Relaxed point defects in Mn2Fe7 (P-3m1)

Each is one defect in a periodic cell, named by the atoms that it adds and removes. Nearby atoms may have rearranged, and its site needn't be the most stable one. Unless it was free, the lattice is the bulk crystal's, which may come from another functional.

One interstitial Si atom (Fe63Mn18Si, net moment 233.1 μB), relaxed in r2SCAN with the lattice free:
82
Lattice="6.2072 3.5837 -7.6774 0 7.1673 7.6773 6.2072 -3.5837 7.6774" pbc="T T T"
Fe 6.21 3.549 -5.028
Fe 4.201 2.337 -3.263
Fe 8.284 2.375 -3.303
Fe 6.224 5.958 -3.229
Fe 6.24 3.562 -2.576
Mn 2.077 1.156 -1.803
Mn 8.284 4.739 -1.758
Mn 4.163 4.768 -1.803
Mn 6.198 8.352 -1.759
Mn 6.215 1.175 -1.714
Mn 10.354 1.175 -1.714
Fe 8.284 2.389 -0.795
Fe 4.167 2.357 -0.692
Fe 6.232 5.963 -0.739
Fe 6.239 3.574 0.032
Fe 10.33 3.574 0.032
Fe 4.167 7.163 0.032
Fe 6.213 10.706 0.032
Fe 8.284 7.147 0.314
Fe 2.077 1.187 0.744
Fe 4.135 4.752 0.744
Fe 6.219 1.173 0.846
Fe 10.35 1.173 0.846
Fe 8.284 4.758 0.851
Fe 6.215 8.342 0.851
Fe 2.077 3.564 1.391
Mn 8.284 2.418 1.798
Mn 6.21 5.95 1.8
Mn 4.163 2.359 1.894
Fe 8.284 -0.02 2.242
Fe 4.151 -0.035 2.65
Fe 6.231 3.567 2.649
Fe 10.338 3.567 2.649
Fe 4.157 7.159 2.649
Fe 8.284 7.147 2.686
Fe 2.077 1.142 3.289
Fe 6.213 1.176 3.336
Fe 10.356 1.176 3.336
Fe 4.174 4.775 3.289
Fe 8.284 4.759 3.383
Fe 6.216 8.341 3.383
Fe 2.077 3.564 3.619
Fe 6.16 -1.246 4.414
Fe 4.138 2.374 4.449
Fe 8.284 2.433 4.414
Fe 2.077 5.943 4.449
Fe 6.21 5.95 4.374
Fe 10.359 5.95 4.374
Fe 8.284 -0.02 4.528
Fe 4.122 -0.022 5.102
Fe 6.205 3.586 5.101
Fe 10.364 3.586 5.101
Fe 4.16 7.127 5.101
Fe 8.284 7.147 5.1
Si 2.077 3.564 5.788
Mn 6.199 1.184 5.875
Mn 4.163 4.768 5.919
Mn 8.284 4.758 5.963
Fe 8.284 -0.02 6.841
Fe 4.129 2.379 6.938
Fe 2.077 5.933 6.938
Fe 6.198 5.943 6.882
Fe 10.371 5.943 6.882
Fe 6.194 -1.227 6.985
Fe 8.284 2.394 6.985
Fe 8.284 7.147 7.57
Fe 6.195 3.579 7.71
Fe 4.149 7.122 7.71
Fe 6.226 1.168 8.421
Fe 4.146 4.758 8.528
Fe 8.284 4.762 8.523
Mn 4.151 2.366 9.478
Mn 6.173 5.928 9.476
Mn 10.396 5.928 9.476
Mn 2.077 5.959 9.478
Mn 6.199 -1.224 9.572
Mn 8.284 2.389 9.572
Fe 6.205 3.575 10.327
Fe 6.187 1.191 10.967
Fe 8.284 4.755 11.013
Fe 4.145 4.758 11.06
Fe 6.201 3.544 12.779
